Relaxed structures from a DFT study of one Ni atom on free-standing monolayer 1H-MoS2 with Re in place of one Mo

They can include metastable forms and reference structures, such as a clean host or a free molecule. Learned potentials proposed many of the starting structures, and made any amorphous part.

A slab (Mo26NiReS54, net moment 1 μB), relaxed in r2SCAN+rVV10:
82
Lattice="14.2758 8.2421 0 -14.2758 8.2421 0 0 0 17" pbc="T T F"
S -3.182 1.836 6.46
S -0.001 1.813 6.495
S 3.179 1.836 6.46
S -7.936 4.581 6.457
S -4.762 4.58 6.457
S -1.588 4.574 6.458
S 1.587 4.574 6.459
S 4.76 4.58 6.458
S 7.934 4.582 6.457
S -12.706 7.335 6.496
S -9.521 7.33 6.458
S -6.347 7.327 6.453
S -3.173 7.325 6.453
S -0.001 7.322 6.457
S 3.171 7.325 6.454
S 6.345 7.327 6.454
S 9.519 7.33 6.459
S 12.704 7.335 6.496
S -7.93 10.075 6.457
S -4.759 10.075 6.453
S -1.587 10.071 6.457
S 1.585 10.071 6.458
S 4.756 10.074 6.454
S 7.927 10.075 6.457
S -3.169 12.822 6.459
S -0.001 12.812 6.46
S 3.167 12.822 6.459
Re -0.001 0 7.994
Mo -4.766 2.751 8.018
Mo -1.614 2.752 8.021
Mo 1.611 2.752 8.021
Mo 4.763 2.75 8.018
Mo -9.522 5.497 8.015
Mo -6.348 5.498 8.01
Mo -3.173 5.497 8.011
Mo -0.001 5.49 8.015
Mo 3.171 5.497 8.011
Mo 6.346 5.497 8.011
Mo 9.52 5.497 8.015
Mo -7.93 8.241 8.011
Mo -4.76 8.242 8.009
Mo -1.588 8.239 8.01
Mo 1.586 8.239 8.011
Mo 4.757 8.242 8.009
Mo 7.928 8.241 8.011
Mo -11.087 8.262 8.021
Mo 11.084 8.263 8.021
Mo -6.342 10.99 8.01
Mo -3.175 10.988 8.011
Mo -0.001 10.983 8.018
Mo 3.174 10.988 8.011
Mo 6.34 10.99 8.01
Mo -1.578 13.711 8.021
Mo 1.576 13.711 8.022
S -3.19 1.841 9.582
S 3.188 1.841 9.582
S -0.001 1.875 9.617
S -7.933 4.58 9.565
S -4.764 4.587 9.567
S -1.593 4.585 9.571
S 1.591 4.585 9.571
S 4.762 4.586 9.567
S 7.93 4.579 9.565
S -12.653 7.305 9.617
S -9.509 7.328 9.571
S -6.344 7.327 9.566
S -3.175 7.327 9.566
S -0.001 7.325 9.565
S 3.172 7.327 9.566
S 6.342 7.327 9.566
S 9.507 7.328 9.571
S 12.651 7.305 9.616
S -7.923 10.073 9.567
S -4.76 10.072 9.566
S -1.592 10.066 9.567
S 1.59 10.066 9.568
S 4.757 10.072 9.566
S 7.921 10.074 9.567
S -3.176 12.813 9.571
S -0.001 12.802 9.582
S 3.174 12.813 9.571
Ni -0.001 0 10.547

A slab (Mo26NiReS54, net moment 1 μB), relaxed in r2SCAN+rVV10:
82
Lattice="14.2758 8.2421 0 -14.2758 8.2421 0 0 0 17" pbc="T T F"
S -0.002 1.819 6.493
S 3.174 1.838 6.463
S -4.763 4.579 6.467
S -1.588 4.578 6.465
S 1.587 4.576 6.464
S 4.762 4.584 6.465
S 7.933 4.581 6.469
S -9.524 7.329 6.463
S -6.35 7.327 6.461
S -3.175 7.323 6.461
S -0.001 7.326 6.461
S 3.174 7.325 6.462
S 6.349 7.329 6.469
S 9.525 7.33 6.49
S 12.704 7.335 6.51
S -7.931 10.074 6.462
S -4.759 10.075 6.463
S -1.592 10.07 6.464
S 1.589 10.07 6.462
S 4.76 10.075 6.466
S 7.927 10.073 6.476
S 11.098 10.075 6.485
S -3.173 12.82 6.471
S -0.002 12.811 6.462
S 3.167 12.822 6.464
S 6.341 12.819 6.467
S 1.566 15.577 6.489
Re 0.008 0.015 8.034
Mo 4.761 2.75 8.019
Mo -1.587 2.76 8.031
Mo 1.6 2.754 8.026
Mo -6.35 5.499 8.018
Mo -3.173 5.496 8.02
Mo 0.001 5.495 8.018
Mo 3.171 5.496 8.019
Mo 6.346 5.496 8.023
Mo -7.935 8.241 8.016
Mo -4.762 8.241 8.016
Mo -1.589 8.239 8.016
Mo 1.587 8.24 8.016
Mo 4.756 8.242 8.02
Mo 7.923 8.249 8.034
Mo -11.099 8.255 8.021
Mo 11.102 8.252 8.019
Mo -6.346 10.987 8.018
Mo -3.176 10.987 8.024
Mo 0 10.98 8.017
Mo 3.173 10.991 8.019
Mo 6.339 10.991 8.027
Mo 9.503 10.996 8.032
Mo -4.755 13.725 8.032
Mo -1.583 13.703 8.03
Mo 1.578 13.719 8.023
Mo 4.753 13.738 8.019
S 0.005 1.824 9.569
S 3.181 1.838 9.581
S -3.176 1.898 9.639
S -7.936 4.584 9.575
S -4.767 4.595 9.577
S -1.582 4.593 9.578
S 1.588 4.583 9.576
S 4.758 4.582 9.575
S -12.696 7.332 9.561
S -9.52 7.329 9.573
S -6.35 7.33 9.572
S -3.175 7.327 9.572
S 0 7.328 9.57
S 3.169 7.325 9.573
S 6.334 7.326 9.58
S 9.472 7.296 9.639
S -7.93 10.071 9.572
S -4.762 10.069 9.574
S -1.588 10.065 9.573
S 1.589 10.067 9.572
S 4.752 10.074 9.577
S 7.921 10.079 9.588
S -6.352 12.81 9.578
S -3.172 12.81 9.586
S 0.005 12.798 9.582
S 3.17 12.82 9.575
S -1.522 15.54 9.622
Ni 11.121 8.242 10.539

A slab (Mo26NiReS54, net moment 1 μB), relaxed in r2SCAN+rVV10:
82
Lattice="14.2758 8.2421 0 -14.2758 8.2421 0 0 0 17" pbc="T T F"
S -7.938 4.582 6.63
S 4.762 4.583 6.627
S 7.943 4.592 6.637
S -9.531 7.332 6.637
S -6.349 7.329 6.623
S -3.172 7.314 6.635
S -0.006 7.308 6.637
S 3.171 7.322 6.622
S 6.355 7.331 6.635
S -11.102 10.07 6.647
S -7.926 10.077 6.622
S -4.756 10.076 6.622
S -1.588 10.068 6.627
S 1.585 10.067 6.622
S 4.753 10.075 6.623
S 0.003 12.821 6.647
S 3.161 12.829 6.637
S -3.171 1.83 6.75
S -1.592 4.548 6.686
S -4.76 4.582 6.652
S 1.577 4.567 6.651
S -12.719 7.342 6.702
S 9.54 7.346 6.686
S 7.927 10.072 6.652
S -3.167 12.833 6.65
S -0.031 1.798 6.782
S 12.702 7.369 6.781
Mo -4.799 2.77 8.223
Mo 1.627 2.758 8.219
Mo -9.522 5.497 8.189
Mo -6.356 5.507 8.187
Mo -3.175 5.505 8.214
Mo -0.001 5.495 8.215
Mo 3.176 5.498 8.186
Mo 6.345 5.498 8.186
Mo 9.516 5.495 8.215
Mo -11.088 8.247 8.217
Mo -7.931 8.245 8.18
Mo -4.761 8.245 8.18
Mo -1.589 8.239 8.186
Mo 1.586 8.238 8.179
Mo 4.754 8.242 8.18
Mo 7.92 8.238 8.214
Mo -9.504 10.994 8.185
Mo -6.342 10.991 8.179
Mo -3.174 10.983 8.186
Mo 0.002 10.975 8.185
Mo 3.169 10.987 8.181
Mo 6.327 10.992 8.187
Mo -1.576 13.696 8.219
Mo 1.589 13.72 8.217
Mo -1.622 2.783 8.308
Mo 11.054 8.254 8.307
Re 0.052 16.452 8.301
S -7.939 4.583 9.741
S 4.764 4.584 9.74
S -6.349 7.338 9.737
S -3.179 7.346 9.749
S 0.002 7.341 9.746
S 3.172 7.33 9.736
S 6.324 7.322 9.749
S -7.919 10.075 9.736
S -4.762 10.071 9.736
S -1.589 10.065 9.74
S 1.59 10.061 9.736
S 4.745 10.071 9.737
S -6.357 12.811 9.746
S -4.79 4.62 9.761
S -1.591 4.631 9.806
S 1.61 4.602 9.76
S -12.651 7.303 9.796
S -9.498 7.323 9.751
S 9.469 7.304 9.805
S -11.054 10.083 9.764
S 7.88 10.079 9.761
S -3.181 12.788 9.76
S 0.016 12.772 9.764
S 3.184 12.805 9.751
S -3.321 1.917 9.905
S 0.14 1.885 9.889
S -1.564 15.42 9.889
Ni -1.585 0.914 10.378

A slab (Mo26NiReS54, net moment 1 μB), relaxed in r2SCAN+rVV10:
82
Lattice="14.2758 8.2421 0 -14.2758 8.2421 0 0 0 17" pbc="T T F"
S -3.171 1.835 6.648
S 3.169 1.835 6.648
S -4.765 4.582 6.623
S -1.586 4.566 6.638
S 1.583 4.566 6.638
S 4.763 4.582 6.623
S -6.35 7.329 6.623
S -3.174 7.322 6.623
S -0.001 7.319 6.631
S 3.172 7.322 6.623
S 6.348 7.329 6.623
S -7.926 10.076 6.627
S -4.75 10.081 6.635
S 4.748 10.081 6.635
S 7.924 10.076 6.627
S -6.328 12.826 6.638
S 6.326 12.826 6.638
S -0.001 1.799 6.704
S -9.533 7.326 6.651
S 9.53 7.326 6.651
S -1.59 10.073 6.653
S 1.588 10.073 6.653
S -3.145 12.833 6.687
S 3.143 12.832 6.687
S -0.001 12.824 6.751
S -1.542 15.559 6.783
S 1.54 15.559 6.783
Mo -4.771 2.758 8.186
Mo -1.599 2.759 8.218
Mo 1.597 2.759 8.218
Mo 4.768 2.758 8.186
Mo -9.518 5.495 8.216
Mo -6.349 5.498 8.18
Mo -3.177 5.494 8.181
Mo -0.001 5.491 8.19
Mo 3.174 5.494 8.181
Mo 6.347 5.498 8.18
Mo 9.516 5.495 8.216
Mo -7.926 8.245 8.186
Mo -4.761 8.24 8.18
Mo -1.593 8.227 8.188
Mo 1.591 8.227 8.188
Mo 4.759 8.24 8.18
Mo 7.924 8.245 8.186
Mo -11.075 8.272 8.22
Mo 11.073 8.273 8.22
Mo -0.001 10.945 8.224
Mo -6.343 10.989 8.187
Mo -3.183 10.983 8.215
Mo 3.18 10.983 8.215
Mo 6.341 10.989 8.186
Re -0.001 0.063 8.304
Mo -1.602 13.689 8.31
Mo 1.6 13.689 8.31
S -7.918 4.575 9.747
S -4.768 4.59 9.737
S 4.765 4.59 9.737
S 7.916 4.575 9.747
S -6.343 7.326 9.736
S -3.183 7.317 9.738
S -0.001 7.318 9.742
S 3.18 7.317 9.738
S 6.341 7.326 9.736
S -7.924 10.077 9.74
S -4.774 10.059 9.75
S 4.772 10.059 9.75
S 7.922 10.077 9.74
S -3.207 1.871 9.765
S -0.001 1.878 9.798
S 3.205 1.871 9.765
S -1.595 4.598 9.752
S 1.593 4.598 9.752
S -9.486 7.336 9.761
S 9.483 7.337 9.761
S -1.608 10.027 9.762
S 1.605 10.027 9.762
S -3.218 12.791 9.807
S 3.216 12.791 9.807
S -12.573 7.421 9.891
S 12.57 7.421 9.891
S -0.001 12.651 9.907
Ni -0.001 14.657 10.377

A slab (Mo26NiReS54, net moment 1 μB), relaxed in r2SCAN+rVV10:
82
Lattice="14.2758 8.2421 0 -14.2758 8.2421 0 0 0 17" pbc="T T F"
Ni -0.006 0.002 6.453
S -3.196 1.844 7.418
S 3.183 1.844 7.417
S -0.006 1.877 7.382
S -7.938 4.582 7.435
S -4.769 4.59 7.433
S -1.598 4.589 7.428
S 1.586 4.588 7.429
S 4.757 4.59 7.433
S 7.926 4.583 7.435
S -12.658 7.307 7.382
S -9.515 7.331 7.428
S -6.349 7.33 7.434
S -3.18 7.33 7.434
S -0.006 7.328 7.435
S 3.168 7.33 7.435
S 6.338 7.33 7.435
S 9.503 7.331 7.429
S 12.646 7.307 7.383
S -7.928 10.077 7.432
S -4.764 10.075 7.434
S -1.597 10.069 7.433
S 1.585 10.068 7.433
S 4.752 10.075 7.435
S 7.916 10.076 7.433
S -3.181 12.816 7.429
S -0.006 12.804 7.418
S 3.169 12.815 7.428
Mo -4.771 2.754 8.982
Mo -1.619 2.756 8.978
Mo 1.606 2.755 8.978
Mo 4.758 2.754 8.982
Mo -9.527 5.5 8.984
Mo -6.353 5.501 8.99
Mo -3.178 5.5 8.989
Mo -0.006 5.493 8.985
Mo 3.167 5.5 8.989
Mo 6.341 5.5 8.99
Mo 9.516 5.5 8.985
Mo -7.935 8.244 8.989
Mo -4.765 8.245 8.991
Mo -1.593 8.241 8.99
Mo 1.581 8.241 8.99
Mo 4.753 8.245 8.992
Mo 7.923 8.244 8.989
Re 14.27 8.244 9.004
Mo -11.092 8.265 8.977
Mo 11.08 8.266 8.978
Mo -6.347 10.993 8.99
Mo -3.18 10.991 8.989
Mo -0.006 10.985 8.982
Mo 3.169 10.991 8.989
Mo 6.335 10.993 8.99
Mo -1.582 13.714 8.979
Mo 1.572 13.714 8.978
S -3.186 1.839 10.539
S -0.006 1.815 10.502
S 3.174 1.839 10.539
S -7.942 4.585 10.543
S -4.767 4.583 10.543
S -1.594 4.577 10.541
S 1.581 4.576 10.541
S 4.755 4.583 10.543
S 7.93 4.584 10.543
S -12.712 7.338 10.503
S -9.527 7.333 10.541
S -6.352 7.33 10.546
S -3.178 7.328 10.547
S -0.006 7.324 10.543
S 3.166 7.327 10.547
S 6.34 7.33 10.547
S 9.515 7.333 10.541
S 12.7 7.338 10.504
S -7.935 10.078 10.542
S -4.764 10.078 10.547
S -1.592 10.073 10.543
S 1.58 10.073 10.543
S 4.751 10.077 10.547
S 7.923 10.078 10.543
S -3.173 12.825 10.542
S -0.005 12.815 10.54
S 3.162 12.825 10.541
